Relaxed structures from a DFT study of the B20 CoSi(001) / 7.8 Cl atoms per nm² / B20 CoSi(001) junction

They can include metastable forms and reference structures, such as a clean host or a free molecule. Learned potentials proposed many of the starting structures, and made any amorphous part.

The stack (Cl6Co80Si80), relaxed in r2SCAN under constraints:
166
Lattice="8.7648 0 0 0 8.7648 0 0 0 38" pbc="T T F"
Si 0.047 0.868 6.547
Si 4.429 0.868 6.547
Co 0.915 3.106 6.5
Co 5.297 3.106 6.5
Si 0.047 5.25 6.547
Si 4.429 5.25 6.547
Co 0.915 7.488 6.5
Co 5.297 7.488 6.5
Co 2.191 0.915 7.415
Co 6.574 0.915 7.415
Si 3.059 3.059 7.368
Si 7.441 3.059 7.368
Co 2.191 5.297 7.415
Co 6.574 5.297 7.415
Si 3.059 7.441 7.368
Si 7.441 7.441 7.368
Co 0 0 8.691
Co 4.382 0 8.691
Si 0.868 2.238 8.738
Si 5.25 2.238 8.738
Co 0 4.382 8.691
Co 4.382 4.382 8.691
Si 0.868 6.621 8.738
Si 5.25 6.621 8.738
Si 2.238 0.047 9.559
Si 6.621 0.047 9.559
Co 3.106 2.191 9.606
Co 7.488 2.191 9.606
Si 2.238 4.429 9.559
Si 6.621 4.429 9.559
Co 3.106 6.574 9.606
Co 7.488 6.574 9.606
Si 0.047 0.863 10.935
Si 4.429 0.863 10.935
Co 0.913 3.102 10.886
Co 5.295 3.102 10.886
Si 0.047 5.248 10.936
Si 4.43 5.248 10.936
Co 0.911 7.481 10.888
Co 5.293 7.481 10.888
Co 2.192 0.909 11.793
Co 6.574 0.909 11.793
Si 3.055 3.06 11.751
Si 7.438 3.06 11.751
Co 2.19 5.299 11.793
Co 6.572 5.299 11.793
Si 3.051 7.437 11.755
Si 7.434 7.437 11.755
Si 0.871 2.241 13.115
Si 5.254 2.241 13.115
Co 4.353 4.394 13.079
Co 8.736 4.394 13.079
Si 0.858 6.615 13.137
Si 5.241 6.615 13.137
Co 4.365 8.758 13.074
Co 8.748 8.758 13.074
Si 2.234 0.063 13.959
Si 6.616 0.063 13.959
Co 3.125 2.225 13.973
Co 7.507 2.225 13.973
Si 2.225 4.476 13.971
Si 6.607 4.476 13.971
Co 3.1 6.571 13.996
Co 7.483 6.571 13.996
Co 0.901 3.134 15.189
Co 5.283 3.134 15.189
Co 0.878 7.476 15.243
Co 5.261 7.476 15.243
Si 0.081 0.866 15.374
Si 4.464 0.866 15.374
Si 0.069 5.278 15.487
Si 4.452 5.278 15.487
Co 2.244 0.967 16.04
Co 6.626 0.967 16.04
Si 3.069 3.211 16.092
Si 7.451 3.211 16.092
Si 3.037 7.558 16.107
Si 7.419 7.558 16.107
Co 2.261 5.372 16.221
Co 6.643 5.372 16.221
Cl 3.05 2.131 17.984
Cl 7.432 2.131 17.984
Cl 1.814 5.12 18.489
Cl 6.197 5.12 18.489
Cl 3.431 7.984 18.933
Cl 7.814 7.984 18.933
Co 2.469 4.783 20.73
Co 6.851 4.783 20.73
Si 3.271 2.601 20.85
Si 7.654 2.601 20.85
Si 3.302 6.933 20.84
Si 7.685 6.933 20.84
Co 2.493 0.412 20.894
Co 6.875 0.412 20.894
Si 0.285 4.872 21.458
Si 4.667 4.872 21.458
Si 0.326 0.516 21.565
Si 4.708 0.516 21.565
Co 1.11 2.673 21.704
Co 5.492 2.673 21.704
Co 1.138 7.014 21.753
Co 5.52 7.014 21.753
Si 2.469 1.318 22.98
Si 6.851 1.318 22.98
Co 3.33 3.579 22.953
Co 7.712 3.579 22.953
Si 2.456 5.675 22.974
Si 6.838 5.675 22.974
Co 3.361 7.923 22.965
Co 7.743 7.923 22.965
Si 1.089 3.533 23.808
Si 5.472 3.533 23.808
Si 1.106 7.907 23.825
Si 5.488 7.907 23.825
Co 0.217 1.388 23.866
Co 4.6 1.388 23.866
Co 0.203 5.756 23.864
Co 4.585 5.756 23.864
Co 2.426 0.474 25.148
Co 6.809 0.474 25.148
Co 2.422 4.85 25.15
Co 6.804 4.85 25.15
Si 3.284 2.71 25.188
Si 7.667 2.71 25.188
Si 3.289 7.089 25.19
Si 7.671 7.089 25.19
Si 0.281 0.52 26.007
Si 4.663 0.52 26.007
Si 0.28 4.9 26.007
Si 4.662 4.9 26.007
Co 1.144 2.666 26.054
Co 5.526 2.666 26.054
Co 1.146 7.046 26.055
Co 5.528 7.046 26.055
Co 3.338 3.574 27.336
Co 7.721 3.574 27.336
Co 3.338 7.956 27.336
Co 7.721 7.956 27.336
Si 2.471 1.336 27.383
Si 6.853 1.336 27.383
Si 2.471 5.718 27.383
Si 6.853 5.718 27.383
Si 1.1 3.527 28.204
Si 5.483 3.527 28.204
Si 1.1 7.909 28.204
Si 5.483 7.909 28.204
Co 0.233 1.383 28.251
Co 4.615 1.383 28.251
Co 0.233 5.765 28.251
Co 4.615 5.765 28.251
Co 2.424 0.468 29.527
Co 6.806 0.468 29.527
Co 2.424 4.851 29.527
Co 6.806 4.851 29.527
Si 3.291 2.707 29.574
Si 7.674 2.707 29.574
Si 3.291 7.089 29.574
Si 7.674 7.089 29.574
Si 0.28 0.515 30.395
Si 4.662 0.515 30.395
Co 1.147 2.659 30.442
Co 5.53 2.659 30.442
Si 0.28 4.898 30.395
Si 4.662 4.898 30.395
Co 1.147 7.042 30.442
Co 5.53 7.042 30.442

The stack (Cl6Co82Si82), relaxed in r2SCAN under constraints:
170
Lattice="8.7648 0 0 0 8.7648 0 0 0 38" pbc="T T F"
Si 0.047 0.868 6.547
Si 4.429 0.868 6.547
Co 0.915 3.106 6.5
Co 5.297 3.106 6.5
Si 0.047 5.25 6.547
Si 4.429 5.25 6.547
Co 0.915 7.488 6.5
Co 5.297 7.488 6.5
Co 2.191 0.915 7.415
Co 6.574 0.915 7.415
Si 3.059 3.059 7.368
Si 7.441 3.059 7.368
Co 2.191 5.297 7.415
Co 6.574 5.297 7.415
Si 3.059 7.441 7.368
Si 7.441 7.441 7.368
Co 0 0 8.691
Co 4.382 0 8.691
Si 0.868 2.238 8.738
Si 5.25 2.238 8.738
Co 0 4.382 8.691
Co 4.382 4.382 8.691
Si 0.868 6.621 8.738
Si 5.25 6.621 8.738
Si 2.238 0.047 9.559
Si 6.621 0.047 9.559
Co 3.106 2.191 9.606
Co 7.488 2.191 9.606
Si 2.238 4.429 9.559
Si 6.621 4.429 9.559
Co 3.106 6.574 9.606
Co 7.488 6.574 9.606
Si 0.045 0.862 10.937
Si 4.429 0.865 10.93
Co 0.912 3.101 10.887
Co 5.293 3.102 10.889
Si 0.05 5.246 10.938
Si 4.43 5.247 10.935
Co 0.91 7.482 10.89
Co 5.295 7.483 10.886
Si 7.439 3.058 11.748
Si 3.051 7.442 11.746
Co 2.189 0.917 11.789
Co 6.572 0.908 11.788
Si 3.053 3.063 11.753
Co 2.195 5.295 11.795
Co 6.573 5.294 11.79
Si 7.437 7.437 11.754
Co 4.355 0.004 13.066
Si 0.865 2.232 13.132
Si 5.237 2.225 13.116
Co 4.365 4.389 13.088
Co 8.749 4.383 13.078
Si 0.858 6.607 13.141
Si 5.251 6.629 13.118
Co 8.743 8.755 13.078
Si 2.218 0.064 13.939
Si 6.625 4.446 13.949
Si 6.614 0.073 13.961
Co 3.101 2.194 13.977
Co 7.502 2.172 13.964
Si 2.245 4.462 13.977
Co 3.108 6.596 13.971
Co 7.485 6.555 13.995
Co 5.313 3.109 15.182
Co 0.905 3.151 15.226
Co 0.89 7.499 15.248
Co 5.277 7.534 15.214
Si 4.466 5.327 15.375
Si 0.05 0.893 15.494
Si 4.442 0.911 15.48
Si 0.084 5.291 15.534
Si 7.458 3.144 16.029
Co 2.198 0.996 16.134
Si 3.028 3.082 16.119
Si 7.431 7.542 16.068
Si 3.043 7.592 16.077
Co 6.66 1.001 16.18
Co 2.296 5.435 16.226
Co 6.635 5.359 16.185
Co 4.386 4.281 17.397
Si 1.943 1.251 18.3
Cl 6.572 0.805 18.419
Cl 6.286 5.061 18.357
Si 2.864 5.527 18.376
Cl 3.976 2.686 18.93
Cl 0.504 2.909 18.872
Cl 0.225 7.295 18.896
Cl 3.93 7.535 18.875
Co 2.035 8.352 19.787
Si 3.144 5.188 20.942
Co 8.426 7.417 21.032
Si 7.557 0.82 21.053
Co 4.007 3.034 21.11
Co 8.448 3.017 21.051
Si 7.593 5.178 21.134
Co 4.021 7.422 21.104
Si 3.182 0.882 21.16
Si 6.217 2.934 21.705
Si 6.222 7.325 21.713
Si 1.823 2.947 21.845
Co 5.361 5.17 21.949
Si 1.84 7.257 21.86
Co 0.978 0.789 21.98
Co 5.37 0.791 21.994
Co 0.978 5.158 22.024
Si 8.404 2.09 23.23
Co 7.542 4.211 23.219
Co 3.175 4.255 23.217
Si 4.045 6.483 23.233
Si 8.407 6.494 23.237
Co 7.539 8.605 23.212
Si 4.052 2.119 23.265
Co 3.168 8.618 23.251
Co 1.911 2.04 24.137
Co 6.295 2.041 24.131
Si 1.032 4.265 24.092
Si 5.406 4.275 24.058
Co 1.916 6.413 24.137
Co 6.294 6.413 24.123
Si 5.415 8.648 24.073
Si 1.019 8.659 24.076
Si 7.597 0.707 25.449
Co 8.462 2.942 25.408
Co 4.086 2.954 25.419
Co 4.084 7.329 25.412
Co 8.464 7.329 25.407
Si 3.222 0.712 25.458
Si 3.224 5.094 25.455
Si 7.599 5.09 25.45
Co 0.975 0.755 26.316
Co 5.363 0.753 26.317
Si 1.842 2.899 26.273
Si 6.227 2.901 26.269
Co 0.976 5.135 26.318
Co 5.363 5.138 26.316
Si 1.842 7.284 26.272
Si 6.227 7.28 26.267
Si 4.035 2.083 27.646
Si 8.417 2.083 27.646
Co 3.168 4.227 27.599
Co 7.55 4.227 27.599
Si 4.035 6.466 27.646
Si 8.417 6.466 27.646
Co 3.168 8.61 27.599
Co 7.55 8.61 27.599
Co 1.891 2.036 28.513
Co 6.273 2.036 28.513
Si 1.023 4.274 28.466
Si 5.406 4.274 28.466
Co 1.891 6.418 28.513
Co 6.273 6.418 28.513
Si 1.023 8.657 28.466
Si 5.406 8.657 28.466
Si 3.215 0.712 29.837
Si 7.597 0.712 29.837
Co 4.082 2.951 29.79
Co 8.465 2.951 29.79
Si 3.215 5.095 29.837
Si 7.597 5.095 29.837
Co 4.082 7.333 29.79
Co 8.465 7.333 29.79
Co 0.976 0.759 30.704
Co 5.359 0.759 30.704
Si 1.844 2.904 30.657
Si 6.226 2.904 30.657
Co 0.976 5.142 30.704
Co 5.359 5.142 30.704
Si 1.844 7.286 30.657
Si 6.226 7.286 30.657

The stack (Cl6Co79Si79), relaxed in r2SCAN under constraints:
164
Lattice="8.7648 0 0 0 8.7648 0 0 0 38" pbc="T T F"
Si 0.047 0.868 6.547
Si 4.429 0.868 6.547
Co 0.915 3.106 6.5
Co 5.297 3.106 6.5
Si 0.047 5.25 6.547
Si 4.429 5.25 6.547
Co 0.915 7.488 6.5
Co 5.297 7.488 6.5
Co 2.191 0.915 7.415
Co 6.574 0.915 7.415
Si 3.059 3.059 7.368
Si 7.441 3.059 7.368
Co 2.191 5.297 7.415
Co 6.574 5.297 7.415
Si 3.059 7.441 7.368
Si 7.441 7.441 7.368
Co 0 0 8.691
Co 4.382 0 8.691
Si 0.868 2.238 8.738
Si 5.25 2.238 8.738
Co 0 4.382 8.691
Co 4.382 4.382 8.691
Si 0.868 6.621 8.738
Si 5.25 6.621 8.738
Si 2.238 0.047 9.559
Si 6.621 0.047 9.559
Co 3.106 2.191 9.606
Co 7.488 2.191 9.606
Si 2.238 4.429 9.559
Si 6.621 4.429 9.559
Co 3.106 6.574 9.606
Co 7.488 6.574 9.606
Si 0.05 0.865 10.922
Si 4.433 0.866 10.939
Co 0.916 3.105 10.88
Co 5.293 3.103 10.894
Si 4.433 5.242 10.946
Si 0.043 5.252 10.932
Co 0.915 7.482 10.885
Co 5.293 7.477 10.887
Si 7.427 3.058 11.75
Si 7.425 7.428 11.749
Co 2.197 0.912 11.787
Co 6.57 0.911 11.791
Si 3.061 3.057 11.752
Co 2.195 5.304 11.794
Co 6.562 5.275 11.83
Si 3.054 7.44 11.751
Co 8.75 0 13.042
Si 0.863 2.246 13.088
Co 4.343 4.369 13.109
Co 8.729 4.389 13.053
Si 0.857 6.624 13.134
Si 5.232 6.596 13.135
Co 4.353 8.75 13.068
Si 5.269 2.237 13.17
Co 7.495 2.181 13.937
Si 2.211 4.486 13.945
Co 7.479 6.568 13.943
Si 2.22 0.075 13.962
Si 6.633 0.099 13.968
Co 3.128 2.166 13.962
Co 3.091 6.609 14.014
Si 6.689 4.381 14.111
Co 0.88 3.17 15.129
Co 5.166 3.161 15.247
Co 0.856 7.551 15.234
Co 5.316 7.559 15.189
Si 0.087 0.965 15.314
Si 0.01 5.278 15.446
Si 4.397 0.836 15.504
Si 4.416 5.318 15.456
Si 2.956 3.212 15.997
Co 2.228 1.035 16.146
Co 2.21 5.386 16.145
Si 7.447 7.495 16.064
Co 6.599 5.465 16.162
Si 3.055 7.552 16.205
Cl 5.618 1.9 17.086
Cl 6.511 4.865 18.253
Cl 1.693 5.166 18.343
Cl 4.138 7.498 18.319
Cl 1.866 1.244 18.355
Cl 7.587 8.441 18.593
Si 3.237 7.399 20.442
Co 2.407 0.843 20.517
Co 2.41 5.157 20.489
Co 6.822 5.161 20.483
Si 7.62 7.339 20.546
Co 6.821 0.831 20.574
Si 3.23 3.023 20.622
Si 7.618 2.984 20.606
Si 4.621 0.894 21.181
Si 0.233 5.281 21.224
Si 4.609 5.3 21.184
Si 0.251 0.914 21.292
Co 5.429 3.062 21.424
Co 1.076 7.427 21.422
Co 5.461 7.429 21.44
Co 1.056 3.07 21.467
Co 3.278 8.36 22.641
Si 2.404 1.721 22.696
Si 6.774 1.711 22.695
Co 3.276 3.998 22.69
Co 7.645 3.979 22.686
Si 2.41 6.11 22.67
Si 6.771 6.09 22.693
Co 7.672 8.331 22.672
Si 1.025 3.95 23.544
Si 5.409 3.94 23.528
Si 1.041 8.315 23.523
Si 5.411 8.324 23.517
Co 0.145 1.793 23.585
Co 4.527 1.788 23.572
Co 0.146 6.173 23.572
Co 4.526 6.178 23.576
Co 2.36 0.88 24.859
Co 6.739 0.879 24.86
Si 3.221 3.12 24.904
Si 7.599 3.116 24.907
Co 2.357 5.272 24.861
Co 6.738 5.262 24.865
Si 3.222 7.504 24.895
Si 7.603 7.5 24.9
Si 0.215 0.928 25.72
Si 4.596 0.929 25.716
Si 0.213 5.315 25.72
Si 4.594 5.314 25.718
Co 1.078 3.076 25.769
Co 5.457 3.075 25.767
Co 1.08 7.458 25.763
Co 5.461 7.459 25.763
Co 3.272 3.985 27.048
Co 7.654 3.985 27.048
Co 3.272 8.367 27.048
Co 7.654 8.367 27.048
Si 2.405 1.747 27.095
Si 6.787 1.747 27.095
Si 2.405 6.129 27.095
Si 6.787 6.129 27.095
Si 1.034 3.938 27.915
Si 5.416 3.938 27.915
Si 1.034 8.32 27.915
Si 5.416 8.32 27.915
Co 0.166 1.794 27.962
Co 4.549 1.794 27.962
Co 0.166 6.176 27.962
Co 4.549 6.176 27.962
Co 2.357 0.879 29.239
Co 6.74 0.879 29.239
Co 2.357 5.261 29.239
Co 6.74 5.261 29.239
Si 3.225 3.117 29.286
Si 7.607 3.117 29.286
Si 3.225 7.5 29.286
Si 7.607 7.5 29.286
Si 0.213 0.926 30.106
Si 4.596 0.926 30.106
Si 0.213 5.309 30.106
Si 4.596 5.309 30.106
Co 1.081 3.07 30.154
Co 5.463 3.07 30.154
Co 1.081 7.453 30.154
Co 5.463 7.453 30.154

The stack (Cl6Co80Si80, net moment 9.4 μB), relaxed in r2SCAN under constraints:
166
Lattice="8.7648 0 0 0 8.7648 0 0 0 38" pbc="T T F"
Si 0.047 0.868 6.547
Si 4.429 0.868 6.547
Co 0.915 3.106 6.5
Co 5.297 3.106 6.5
Si 0.047 5.25 6.547
Si 4.429 5.25 6.547
Co 0.915 7.488 6.5
Co 5.297 7.488 6.5
Co 2.191 0.915 7.415
Co 6.574 0.915 7.415
Si 3.059 3.059 7.368
Si 7.441 3.059 7.368
Co 2.191 5.297 7.415
Co 6.574 5.297 7.415
Si 3.059 7.441 7.368
Si 7.441 7.441 7.368
Co 0 0 8.691
Co 4.382 0 8.691
Si 0.868 2.238 8.738
Si 5.25 2.238 8.738
Co 0 4.382 8.691
Co 4.382 4.382 8.691
Si 0.868 6.621 8.738
Si 5.25 6.621 8.738
Si 2.238 0.047 9.559
Si 6.621 0.047 9.559
Co 3.106 2.191 9.606
Co 7.488 2.191 9.606
Si 2.238 4.429 9.559
Si 6.621 4.429 9.559
Co 3.106 6.574 9.606
Co 7.488 6.574 9.606
Si 0.048 0.868 10.943
Si 4.43 0.869 10.942
Co 0.913 3.105 10.892
Co 5.294 3.11 10.891
Si 0.052 5.258 10.943
Si 4.431 5.257 10.946
Co 0.912 7.493 10.899
Co 5.3 7.492 10.902
Si 3.053 3.068 11.749
Si 7.436 3.062 11.746
Co 2.197 0.917 11.82
Co 6.571 0.911 11.821
Co 2.189 5.306 11.814
Co 6.577 5.313 11.824
Si 3.051 7.438 11.764
Si 7.438 7.442 11.766
Si 0.858 2.236 13.119
Si 5.242 2.24 13.121
Co 4.344 4.388 13.086
Co 8.719 4.391 13.083
Co 4.346 8.759 13.088
Co 8.73 8.759 13.092
Si 0.869 6.628 13.155
Si 5.242 6.623 13.158
Si 2.229 0.075 14.007
Si 6.616 0.077 14.007
Co 3.118 2.183 13.958
Co 7.498 2.187 13.956
Si 2.221 4.477 13.976
Si 6.598 4.468 13.98
Co 3.116 6.599 14.02
Co 7.504 6.586 14.014
Co 0.872 3.128 15.189
Co 5.249 3.124 15.197
Co 0.894 7.52 15.245
Co 5.284 7.521 15.241
Si 0.043 0.884 15.488
Si 4.426 0.883 15.491
Si 0.052 5.289 15.484
Si 4.434 5.289 15.477
Si 3.061 3.174 16.032
Si 7.447 3.172 16.032
Co 2.238 5.341 16.147
Co 6.62 5.336 16.148
Co 2.242 1.042 16.164
Co 6.626 1.043 16.164
Si 3.053 7.556 16.233
Si 7.435 7.554 16.236
Cl 1.743 4.938 18.34
Cl 6.124 4.939 18.34
Cl 1.743 1.305 18.361
Cl 6.124 1.304 18.36
Cl 3.987 7.504 18.35
Cl 8.369 7.504 18.35
Co 2.243 5.201 20.537
Co 6.627 5.201 20.536
Si 3.054 7.452 20.467
Si 7.436 7.454 20.465
Co 2.239 0.903 20.553
Co 6.62 0.907 20.553
Si 3.062 3.069 20.668
Si 7.447 3.071 20.669
Si 0.052 0.954 21.217
Si 4.435 0.954 21.223
Si 0.044 5.359 21.213
Si 4.427 5.36 21.209
Co 0.873 3.115 21.512
Co 5.25 3.119 21.503
Co 0.895 7.488 21.456
Co 5.285 7.487 21.459
Si 2.222 1.766 22.724
Si 6.599 1.775 22.721
Co 3.118 4.061 22.742
Co 7.498 4.057 22.744
Si 2.23 6.168 22.694
Si 6.616 6.167 22.693
Co 3.117 8.409 22.681
Co 7.504 8.422 22.686
Si 0.869 8.38 23.545
Si 5.243 8.385 23.543
Co 4.345 1.855 23.614
Co 8.719 1.852 23.618
Si 0.859 4.007 23.582
Si 5.242 4.003 23.58
Co 4.346 6.249 23.613
Co 8.731 6.249 23.609
Co 2.19 0.937 24.886
Co 6.578 0.931 24.877
Co 2.197 5.326 24.88
Co 6.571 5.332 24.88
Si 3.052 7.57 24.936
Si 7.439 7.566 24.935
Si 3.054 3.175 24.952
Si 7.436 3.181 24.955
Si 0.053 0.986 25.758
Si 4.432 0.986 25.755
Co 0.914 3.138 25.808
Co 5.294 3.133 25.809
Si 0.049 5.375 25.757
Si 4.431 5.374 25.758
Co 0.913 7.515 25.802
Co 5.3 7.516 25.798
Si 2.239 1.814 27.142
Si 6.621 1.814 27.142
Co 3.107 4.052 27.095
Co 7.489 4.052 27.095
Si 2.239 6.196 27.142
Si 6.621 6.196 27.142
Co 3.107 8.435 27.095
Co 7.489 8.435 27.095
Co 0.001 1.861 28.01
Co 4.383 1.861 28.01
Si 0.868 4.005 27.962
Si 5.251 4.005 27.962
Co 0.001 6.244 28.01
Co 4.383 6.244 28.01
Si 0.868 8.388 27.962
Si 5.251 8.388 27.962
Co 2.192 0.946 29.286
Co 6.574 0.946 29.286
Si 3.059 3.185 29.333
Si 7.442 3.185 29.333
Co 2.192 5.329 29.286
Co 6.574 5.329 29.286
Si 3.059 7.567 29.333
Si 7.442 7.567 29.333
Si 0.048 0.994 30.154
Si 4.43 0.994 30.154
Co 0.915 3.138 30.201
Co 5.298 3.138 30.201
Si 0.048 5.376 30.154
Si 4.43 5.376 30.154
Co 0.915 7.52 30.201
Co 5.298 7.52 30.201

The stack (Cl6Co80Si80), relaxed in r2SCAN under constraints:
166
Lattice="8.7648 0 0 0 8.7648 0 0 0 38" pbc="T T F"
Si 0.047 0.868 6.547
Si 4.429 0.868 6.547
Co 0.915 3.106 6.5
Co 5.297 3.106 6.5
Si 0.047 5.25 6.547
Si 4.429 5.25 6.547
Co 0.915 7.488 6.5
Co 5.297 7.488 6.5
Co 2.191 0.915 7.415
Co 6.574 0.915 7.415
Si 3.059 3.059 7.368
Si 7.441 3.059 7.368
Co 2.191 5.297 7.415
Co 6.574 5.297 7.415
Si 3.059 7.441 7.368
Si 7.441 7.441 7.368
Co 0 0 8.691
Co 4.382 0 8.691
Si 0.868 2.238 8.738
Si 5.25 2.238 8.738
Co 0 4.382 8.691
Co 4.382 4.382 8.691
Si 0.868 6.621 8.738
Si 5.25 6.621 8.738
Si 2.238 0.047 9.559
Si 6.621 0.047 9.559
Co 3.106 2.191 9.606
Co 7.488 2.191 9.606
Si 2.238 4.429 9.559
Si 6.621 4.429 9.559
Co 3.106 6.574 9.606
Co 7.488 6.574 9.606
Si 0.052 0.87 10.949
Si 4.429 0.871 10.947
Co 0.918 3.105 10.894
Co 5.293 3.109 10.891
Si 0.052 5.252 10.949
Si 4.429 5.253 10.947
Co 0.918 7.487 10.894
Co 5.293 7.491 10.891
Co 2.198 0.917 11.813
Co 6.57 0.916 11.801
Si 3.056 3.061 11.767
Si 7.438 3.064 11.753
Co 2.198 5.299 11.813
Co 6.57 5.298 11.801
Si 3.055 7.443 11.767
Si 7.438 7.446 11.753
Co 4.362 0.001 13.095
Si 0.885 2.239 13.143
Si 5.244 2.24 13.134
Co 4.362 4.383 13.095
Co 8.753 4.378 13.087
Si 0.885 6.622 13.143
Si 5.244 6.622 13.134
Co 8.753 8.761 13.087
Si 2.249 0.08 13.998
Si 6.616 0.08 13.965
Co 3.123 2.213 14.02
Co 7.502 2.199 13.966
Si 2.249 4.462 13.998
Si 6.617 4.462 13.965
Co 3.123 6.596 14.02
Co 7.502 6.581 13.966
Co 0.909 3.131 15.241
Co 5.284 3.136 15.219
Co 0.909 7.514 15.241
Co 5.284 7.518 15.219
Si 0.074 0.903 15.434
Si 0.074 5.285 15.434
Si 4.437 0.894 15.483
Si 4.437 5.276 15.483
Si 7.465 3.172 16.042
Si 7.465 7.554 16.041
Co 6.671 1.006 16.147
Co 6.671 5.388 16.147
Co 2.222 0.993 16.159
Si 3.07 3.172 16.231
Co 2.222 5.376 16.159
Si 3.07 7.554 16.231
Cl 1.504 0.942 18.359
Cl 6.434 0.938 18.359
Cl 3.996 3.133 18.358
Cl 1.504 5.323 18.359
Cl 6.433 5.33 18.359
Cl 3.993 7.516 18.358
Si 3.07 3.094 20.487
Si 3.07 7.476 20.487
Co 2.222 0.89 20.559
Co 6.67 0.877 20.571
Co 2.222 5.272 20.559
Co 6.67 5.259 20.571
Si 7.464 3.094 20.676
Si 7.464 7.476 20.677
Si 4.436 0.989 21.234
Si 4.436 5.372 21.234
Si 0.074 0.981 21.284
Si 0.074 5.363 21.284
Co 0.908 3.134 21.477
Co 5.284 3.13 21.499
Co 0.908 7.517 21.477
Co 5.284 7.512 21.499
Si 2.249 1.804 22.719
Co 3.122 4.052 22.698
Si 2.249 6.186 22.719
Co 3.122 8.435 22.698
Si 6.616 1.803 22.753
Co 7.502 4.067 22.752
Si 6.616 6.185 22.753
Co 7.502 8.449 22.752
Co 4.361 1.883 23.623
Co 8.753 1.887 23.631
Si 0.884 4.026 23.575
Si 5.244 4.026 23.584
Co 4.361 6.265 23.623
Co 8.753 6.27 23.631
Si 0.884 8.409 23.575
Si 5.244 8.408 23.584
Co 2.198 0.966 24.905
Co 6.57 0.967 24.917
Co 2.198 5.349 24.905
Co 6.57 5.35 24.917
Si 3.055 3.205 24.951
Si 7.438 3.201 24.965
Si 3.055 7.587 24.951
Si 7.438 7.584 24.965
Si 0.052 1.013 25.769
Si 4.428 1.012 25.771
Co 0.918 3.161 25.824
Co 5.292 3.157 25.826
Si 0.052 5.395 25.769
Si 4.428 5.395 25.771
Co 0.918 7.543 25.824
Co 5.292 7.539 25.826
Co 3.105 4.074 27.112
Co 7.488 4.074 27.112
Co 3.105 8.457 27.112
Co 7.488 8.457 27.112
Si 2.238 1.836 27.159
Si 6.62 1.836 27.159
Si 2.238 6.218 27.159
Si 6.62 6.218 27.159
Co 0 1.883 28.027
Co 4.382 1.883 28.027
Si 0.867 4.027 27.98
Si 5.249 4.027 27.98
Co 0 6.266 28.027
Co 4.382 6.266 28.027
Si 0.867 8.41 27.98
Si 5.249 8.41 27.98
Co 2.191 0.969 29.303
Co 6.573 0.969 29.303
Co 2.191 5.351 29.303
Co 6.573 5.351 29.303
Si 3.058 3.207 29.35
Si 7.441 3.207 29.35
Si 3.058 7.589 29.35
Si 7.441 7.589 29.35
Si 0.047 1.016 30.171
Si 4.429 1.016 30.171
Co 0.914 3.16 30.218
Co 5.297 3.16 30.218
Si 0.047 5.398 30.171
Si 4.429 5.398 30.171
Co 0.914 7.542 30.218
Co 5.297 7.542 30.218

One of the parted halves (Cl2Co40Si40), relaxed in r2SCAN with the first 32 atoms held:
82
Lattice="8.7648 0 0 0 8.7648 0 0 0 38" pbc="T T F"
Si 0.047 0.868 6.547
Si 4.429 0.868 6.547
Co 0.915 3.106 6.5
Co 5.297 3.106 6.5
Si 0.047 5.25 6.547
Si 4.429 5.25 6.547
Co 0.915 7.488 6.5
Co 5.297 7.488 6.5
Co 2.191 0.915 7.415
Co 6.574 0.915 7.415
Si 3.059 3.059 7.368
Si 7.441 3.059 7.368
Co 2.191 5.297 7.415
Co 6.574 5.297 7.415
Si 3.059 7.441 7.368
Si 7.441 7.441 7.368
Co 0 0 8.691
Co 4.382 0 8.691
Si 0.868 2.238 8.738
Si 5.25 2.238 8.738
Co 0 4.382 8.691
Co 4.382 4.382 8.691
Si 0.868 6.621 8.738
Si 5.25 6.621 8.738
Si 2.238 0.047 9.559
Si 6.621 0.047 9.559
Co 3.106 2.191 9.606
Co 7.488 2.191 9.606
Si 2.238 4.429 9.559
Si 6.621 4.429 9.559
Co 3.106 6.574 9.606
Co 7.488 6.574 9.606
Si 0.047 0.863 10.937
Si 4.429 0.864 10.935
Co 0.912 3.101 10.887
Co 5.295 3.102 10.886
Si 0.047 5.245 10.937
Si 4.429 5.247 10.935
Co 0.912 7.483 10.887
Co 5.295 7.484 10.886
Si 7.437 3.059 11.747
Si 7.437 7.442 11.747
Co 2.191 0.908 11.794
Co 6.569 0.912 11.795
Si 3.051 3.055 11.752
Co 2.191 5.291 11.794
Co 6.569 5.294 11.795
Si 3.051 7.437 11.751
Si 0.868 2.231 13.128
Si 5.247 2.235 13.138
Co 4.367 4.375 13.074
Co 8.747 4.38 13.077
Si 0.868 6.613 13.128
Si 5.247 6.617 13.139
Co 4.367 8.757 13.074
Co 8.748 8.763 13.077
Si 6.617 0.048 13.953
Si 2.244 0.069 13.978
Co 3.113 2.203 13.969
Co 7.492 2.208 13.956
Si 6.617 4.43 13.953
Si 2.244 4.451 13.978
Co 3.113 6.585 13.969
Co 7.492 6.59 13.956
Co 0.895 3.118 15.218
Co 0.895 7.501 15.218
Co 5.234 3.119 15.267
Co 5.234 7.501 15.267
Si 4.435 0.887 15.408
Si 4.435 5.269 15.409
Si 0.063 0.899 15.461
Si 0.063 5.281 15.462
Co 6.62 0.942 16.035
Co 6.62 5.325 16.035
Co 2.254 1.022 16.113
Si 7.43 3.149 16.068
Co 2.253 5.405 16.112
Si 7.43 7.531 16.068
Si 3.021 3.171 16.195
Si 3.022 7.553 16.194
Cl 2.697 4.361 18.115
Cl 2.697 8.742 18.115
